Relaxed structures from a DFT study of MeCHO adsorbed on bare θ-TaN(0001), ending in Ta

They can include metastable forms and reference structures, such as a clean host or a free molecule. Learned potentials proposed many of the starting structures, and made any amorphous part.

A slab (C2H4N36OTa48), relaxed in r2SCAN+rVV10 with the first 36 atoms held:
91
Lattice="10.1499 0 0 -5.0749 8.79 0 0 0 30" pbc="T T F"
Ta 0 0 5
Ta 5.075 0 5
Ta 2.537 1.465 5
Ta 7.612 1.465 5
Ta 0 2.93 5
Ta 5.075 2.93 5
Ta -2.537 4.395 5
Ta 2.537 4.395 5
Ta 0 5.86 5
Ta 5.075 5.86 5
Ta -2.537 7.325 5
Ta 2.537 7.325 5
N 3.383 0 6.44
N 8.458 0 6.44
N 0.846 1.465 6.44
N 5.921 1.465 6.44
N -1.692 2.93 6.44
N 3.383 2.93 6.44
N 0.846 4.395 6.44
N 5.921 4.395 6.44
N -1.692 5.86 6.44
N 3.383 5.86 6.44
N -4.229 7.325 6.44
N 0.846 7.325 6.44
Ta 0 0 7.88
Ta 5.075 0 7.88
Ta 2.537 1.465 7.88
Ta 7.612 1.465 7.88
Ta 0 2.93 7.88
Ta 5.075 2.93 7.88
Ta -2.537 4.395 7.88
Ta 2.537 4.395 7.88
Ta 0 5.86 7.88
Ta 5.075 5.86 7.88
Ta -2.537 7.325 7.88
Ta 2.537 7.325 7.88
N 8.456 0.003 9.324
N 0.844 1.462 9.322
N 5.92 1.466 9.325
N 3.385 2.929 9.323
N 8.457 2.929 9.322
N 0.849 4.395 9.32
N 5.919 4.394 9.33
N -1.692 5.859 9.322
N 3.385 5.86 9.325
N 0.846 7.325 9.323
N 5.918 7.322 9.325
N -1.694 8.786 9.321
Ta 5.072 -0.001 10.765
Ta 10.145 0 10.77
Ta 2.536 1.459 10.763
Ta 7.608 1.47 10.773
Ta 0.004 2.929 10.761
Ta 5.074 2.93 10.778
Ta -2.537 4.398 10.769
Ta 2.545 4.396 10.768
Ta 0.005 5.861 10.764
Ta 5.075 5.858 10.779
Ta -2.542 7.32 10.768
Ta 2.538 7.33 10.769
N 8.445 0.017 12.194
N 0.843 1.458 12.173
N 5.912 1.458 12.183
N -1.677 2.932 12.17
N 3.372 2.915 12.178
N 0.863 4.394 12.173
N 5.915 4.393 12.221
N -1.68 5.861 12.176
N 3.381 5.871 12.185
N 0.845 7.326 12.176
N 5.911 7.324 12.192
N -1.702 8.779 12.177
Ta 10.14 0.001 13.647
Ta 2.532 1.445 13.635
Ta 0.025 2.922 13.631
Ta -2.43 4.365 13.648
Ta 2.508 4.382 13.637
Ta 0.021 5.861 13.639
Ta -2.542 7.318 13.64
Ta 2.529 7.351 13.644
Ta -0.015 8.782 13.635
Ta 7.587 1.482 13.658
Ta 5.036 2.922 13.668
Ta 5.037 5.88 13.681
O 5.285 4.399 15.172
C 6.516 3.687 15.454
H 7.321 4.515 15.596
H 5.595 2.298 16.809
C 6.451 2.971 16.777
H 7.358 2.382 16.921
H 6.362 3.691 17.598

A slab (C2H4N36OTa48), relaxed in r2SCAN+rVV10 with the first 36 atoms held:
91
Lattice="10.1499 0 0 -5.0749 8.79 0 0 0 30" pbc="T T F"
Ta 0 0 5
Ta 5.075 0 5
Ta 2.537 1.465 5
Ta 7.612 1.465 5
Ta 0 2.93 5
Ta 5.075 2.93 5
Ta -2.537 4.395 5
Ta 2.537 4.395 5
Ta 0 5.86 5
Ta 5.075 5.86 5
Ta -2.537 7.325 5
Ta 2.537 7.325 5
N 3.383 0 6.44
N 8.458 0 6.44
N 0.846 1.465 6.44
N 5.921 1.465 6.44
N -1.692 2.93 6.44
N 3.383 2.93 6.44
N 0.846 4.395 6.44
N 5.921 4.395 6.44
N -1.692 5.86 6.44
N 3.383 5.86 6.44
N -4.229 7.325 6.44
N 0.846 7.325 6.44
Ta 0 0 7.88
Ta 5.075 0 7.88
Ta 2.537 1.465 7.88
Ta 7.612 1.465 7.88
Ta 0 2.93 7.88
Ta 5.075 2.93 7.88
Ta -2.537 4.395 7.88
Ta 2.537 4.395 7.88
Ta 0 5.86 7.88
Ta 5.075 5.86 7.88
Ta -2.537 7.325 7.88
Ta 2.537 7.325 7.88
N 0.843 1.466 9.322
N 5.919 1.461 9.322
N 3.382 2.931 9.323
N 8.457 2.929 9.321
N 0.846 4.397 9.325
N 5.919 4.396 9.322
N -1.69 5.861 9.326
N 3.387 5.86 9.327
N 0.847 7.32 9.325
N 5.92 7.323 9.327
N -1.694 8.789 9.32
N 3.383 8.787 9.325
Ta 0.001 0 10.77
Ta 2.535 1.47 10.763
Ta 7.608 1.46 10.764
Ta -0.002 2.937 10.768
Ta 5.072 2.927 10.763
Ta 2.54 4.397 10.772
Ta 7.612 4.392 10.761
Ta 0.001 5.86 10.777
Ta 5.079 5.86 10.78
Ta -2.538 7.329 10.768
Ta 2.541 7.321 10.774
Ta -0.002 8.784 10.763
N 3.383 0.023 12.167
N 0.838 1.475 12.177
N 5.917 1.451 12.174
N 3.38 2.931 12.178
N 8.452 2.92 12.173
N 0.851 4.401 12.198
N 5.922 4.375 12.17
N -1.692 5.851 12.196
N 3.393 5.857 12.202
N -4.226 7.325 12.193
N 0.848 7.311 12.194
N 3.383 8.789 12.182
Ta 5.069 0.008 13.626
Ta 10.11 0.05 13.643
Ta 2.535 1.465 13.635
Ta 7.599 1.458 13.643
Ta 0.01 2.911 13.643
Ta 5.073 2.921 13.635
Ta 7.589 4.327 13.613
Ta 2.546 4.401 13.649
Ta -2.536 7.332 13.636
Ta 5.098 5.846 13.692
Ta 0 5.863 13.679
Ta 2.531 7.31 13.658
O -1.916 5.763 15.011
C -3.267 6.365 15.47
H 6.215 5.479 15.656
H -2.336 7.899 16.675
C -3.075 7.103 16.772
H -4.031 7.557 17.044
H -2.768 6.418 17.567

A slab (C2H4N36OTa48), relaxed in r2SCAN+rVV10 with the first 36 atoms held:
91
Lattice="10.1499 0 0 -5.0749 8.79 0 0 0 30" pbc="T T F"
Ta 0 0 5
Ta 5.075 0 5
Ta 2.537 1.465 5
Ta 7.612 1.465 5
Ta 0 2.93 5
Ta 5.075 2.93 5
Ta -2.537 4.395 5
Ta 2.537 4.395 5
Ta 0 5.86 5
Ta 5.075 5.86 5
Ta -2.537 7.325 5
Ta 2.537 7.325 5
N 3.383 0 6.44
N 8.458 0 6.44
N 0.846 1.465 6.44
N 5.921 1.465 6.44
N -1.692 2.93 6.44
N 3.383 2.93 6.44
N 0.846 4.395 6.44
N 5.921 4.395 6.44
N -1.692 5.86 6.44
N 3.383 5.86 6.44
N -4.229 7.325 6.44
N 0.846 7.325 6.44
Ta 0 0 7.88
Ta 5.075 0 7.88
Ta 2.537 1.465 7.88
Ta 7.612 1.465 7.88
Ta 0 2.93 7.88
Ta 5.075 2.93 7.88
Ta -2.537 4.395 7.88
Ta 2.537 4.395 7.88
Ta 0 5.86 7.88
Ta 5.075 5.86 7.88
Ta -2.537 7.325 7.88
Ta 2.537 7.325 7.88
N 8.461 -0.001 9.321
N 0.846 1.464 9.322
N 5.919 1.463 9.324
N 3.383 2.929 9.322
N 8.457 2.929 9.323
N 0.843 4.397 9.321
N 5.918 4.391 9.324
N -1.694 5.861 9.325
N 3.385 5.86 9.322
N -4.227 7.323 9.325
N 0.844 7.326 9.323
N -1.692 8.788 9.33
Ta 2.535 1.464 10.768
Ta 7.614 1.463 10.764
Ta -0.004 2.934 10.764
Ta 5.072 2.924 10.773
Ta 2.535 4.399 10.761
Ta 7.608 4.393 10.769
Ta -0.005 5.866 10.768
Ta 5.077 5.855 10.77
Ta -2.536 7.326 10.78
Ta 2.543 7.326 10.763
Ta -5.068 8.789 10.768
Ta 0.001 8.789 10.775
N 0.837 1.474 12.175
N 5.929 1.46 12.182
N 3.372 2.941 12.172
N 8.456 2.927 12.176
N 0.833 4.408 12.173
N 5.911 4.375 12.195
N -1.702 5.853 12.186
N 3.388 5.861 12.173
N 0.864 7.322 12.178
N 5.924 7.316 12.193
N -1.689 8.786 12.22
N 3.398 8.785 12.178
Ta 7.626 1.454 13.635
Ta 2.504 1.575 13.648
Ta -0.015 2.946 13.641
Ta 2.523 4.42 13.629
Ta 7.589 4.373 13.643
Ta 0.022 5.842 13.639
Ta 5.08 5.851 13.647
Ta 2.557 7.325 13.635
Ta -5.068 8.787 13.64
Ta 5.07 2.896 13.66
Ta -2.538 7.288 13.683
Ta 0.031 8.757 13.66
O -1.382 8.28 15.157
C 3.725 0.916 15.449
H 2.614 1.215 15.608
H 5.389 0.752 16.797
C 4.391 1.189 16.772
H 4.482 2.266 16.922
H 3.802 0.766 17.591

A slab (C2H4N36OTa48), relaxed in rev-vdW-DF2 with the first 36 atoms held:
91
Lattice="10.1844 0 0 -5.0922 8.8199 0 0 0 30.102" pbc="T T F"
Ta 0 0 5.017
Ta 5.092 0 5.017
Ta 2.546 1.47 5.017
Ta 7.638 1.47 5.017
Ta 0 2.94 5.017
Ta 5.092 2.94 5.017
Ta -2.546 4.41 5.017
Ta 2.546 4.41 5.017
Ta 0 5.88 5.017
Ta 5.092 5.88 5.017
Ta -2.546 7.35 5.017
Ta 2.546 7.35 5.017
N 3.394 0 6.462
N 8.487 0 6.462
N 0.849 1.47 6.462
N 5.941 1.47 6.462
N -1.698 2.94 6.462
N 3.395 2.94 6.462
N 0.849 4.41 6.462
N 5.941 4.41 6.462
N -1.698 5.88 6.462
N 3.394 5.88 6.462
N -4.243 7.35 6.462
N 0.849 7.35 6.462
Ta 0 0 7.907
Ta 5.092 0 7.907
Ta 2.546 1.47 7.907
Ta 7.638 1.47 7.907
Ta 0 2.94 7.907
Ta 5.092 2.94 7.907
Ta -2.546 4.41 7.907
Ta 2.546 4.41 7.907
Ta 0 5.88 7.907
Ta 5.092 5.88 7.907
Ta -2.546 7.35 7.907
Ta 2.546 7.35 7.907
N 8.49 0 9.353
N 0.849 1.47 9.354
N 5.939 1.467 9.356
N -1.698 2.94 9.354
N 3.394 2.939 9.354
N 0.846 4.412 9.353
N 5.939 4.407 9.355
N -1.699 5.881 9.356
N 3.397 5.88 9.354
N -4.242 7.349 9.356
N 0.847 7.352 9.356
N -1.697 8.819 9.361
Ta 2.544 1.469 10.805
Ta 7.64 1.468 10.801
Ta -0.003 2.944 10.802
Ta 5.09 2.934 10.805
Ta 2.545 4.413 10.798
Ta 7.634 4.408 10.804
Ta -0.004 5.886 10.804
Ta 5.094 5.876 10.805
Ta -2.545 7.351 10.814
Ta 2.55 7.351 10.801
Ta -5.086 8.819 10.805
Ta 0 8.819 10.815
N 0.84 1.476 12.219
N 5.95 1.466 12.224
N 3.387 2.95 12.213
N 8.487 2.937 12.218
N 0.838 4.423 12.218
N 5.932 4.391 12.232
N -1.706 5.872 12.224
N 3.4 5.881 12.216
N 0.863 7.345 12.222
N 5.942 7.343 12.231
N 3.405 8.815 12.219
N -1.695 8.814 12.261
Ta 7.644 1.457 13.678
Ta 2.522 1.569 13.694
Ta 5.097 2.921 13.689
Ta -0.014 2.951 13.684
Ta 2.542 4.426 13.676
Ta 7.627 4.394 13.686
Ta 0.028 5.862 13.68
Ta 5.096 5.874 13.688
Ta -2.554 7.297 13.72
Ta 2.557 7.354 13.679
Ta -5.088 8.819 13.684
Ta 0.009 8.801 13.719
O -1.382 8.175 15.25
C 3.685 0.778 15.509
H 2.555 1.062 15.635
C 4.328 1.111 16.837
H 5.36 0.739 16.873
H 4.345 2.201 16.981
H 3.761 0.651 17.664

A slab (C2H4N36OTa48), relaxed in vdW-DF2 with the first 36 atoms held:
91
Lattice="10.427 0 0 -5.2135 9.03 0 0 0 30.819" pbc="T T F"
Ta 0 0 5.137
Ta 5.214 0 5.137
Ta 2.606 1.505 5.137
Ta 7.82 1.505 5.137
Ta 0 3.01 5.137
Ta 5.214 3.01 5.137
Ta -2.606 4.515 5.137
Ta 2.606 4.515 5.137
Ta 0 6.02 5.137
Ta 5.213 6.02 5.137
Ta -2.606 7.525 5.137
Ta 2.606 7.525 5.137
N 3.475 0 6.616
N 8.689 0 6.616
N 0.869 1.505 6.616
N 6.083 1.505 6.616
N -1.738 3.01 6.616
N 3.475 3.01 6.616
N 0.869 4.515 6.616
N 6.083 4.515 6.616
N -1.738 6.02 6.616
N 3.475 6.02 6.616
N -4.345 7.525 6.616
N 0.869 7.525 6.616
Ta 0 0 8.095
Ta 5.214 0 8.095
Ta 2.606 1.505 8.095
Ta 7.82 1.505 8.095
Ta 0 3.01 8.095
Ta 5.214 3.01 8.095
Ta -2.606 4.515 8.095
Ta 2.606 4.515 8.095
Ta 0 6.02 8.095
Ta 5.213 6.02 8.095
Ta -2.606 7.525 8.095
Ta 2.606 7.525 8.095
N 3.476 -0.001 9.586
N 8.692 -0.001 9.575
N 0.87 1.504 9.577
N 6.08 1.502 9.579
N -1.738 3.009 9.576
N 3.474 3.008 9.576
N 0.866 4.517 9.575
N 6.08 4.511 9.576
N -1.74 6.021 9.578
N 3.477 6.02 9.576
N -4.343 7.524 9.578
N 0.867 7.527 9.578
Ta 0.008 -0.001 11.063
Ta 5.213 -0.001 11.077
Ta 2.605 1.503 11.068
Ta 7.822 1.503 11.059
Ta -0.003 3.014 11.059
Ta 5.21 3.003 11.063
Ta 2.605 4.518 11.055
Ta 7.816 4.512 11.06
Ta -0.005 6.027 11.062
Ta 5.214 6.016 11.062
Ta -2.605 7.527 11.074
Ta 2.611 7.527 11.058
N 0.864 1.514 12.504
N 6.092 1.5 12.509
N 3.461 3.016 12.497
N 8.689 3.007 12.499
N 0.857 4.531 12.498
N 6.073 4.494 12.512
N -1.752 6.011 12.504
N 3.481 6.021 12.498
N 0.885 7.524 12.506
N 6.086 7.515 12.514
N 3.487 9.025 12.501
N -1.731 9.022 12.556
Ta 7.822 1.491 14.01
Ta 2.575 1.626 14.039
Ta -0.017 3.02 14.014
Ta 5.234 3.011 14.017
Ta 2.605 4.532 14.007
Ta 7.811 4.499 14.014
Ta 0.039 5.987 14.009
Ta 5.215 6.017 14.017
Ta 2.616 7.53 14.011
Ta 5.208 9.029 14.015
Ta -2.626 7.455 14.055
Ta 0.015 9.004 14.063
O -1.433 8.356 15.603
C 3.709 0.76 15.903
H 2.596 1.007 16.024
C 4.36 1.079 17.244
H 5.404 0.768 17.261
H 4.317 2.154 17.427
H 3.833 0.561 18.054
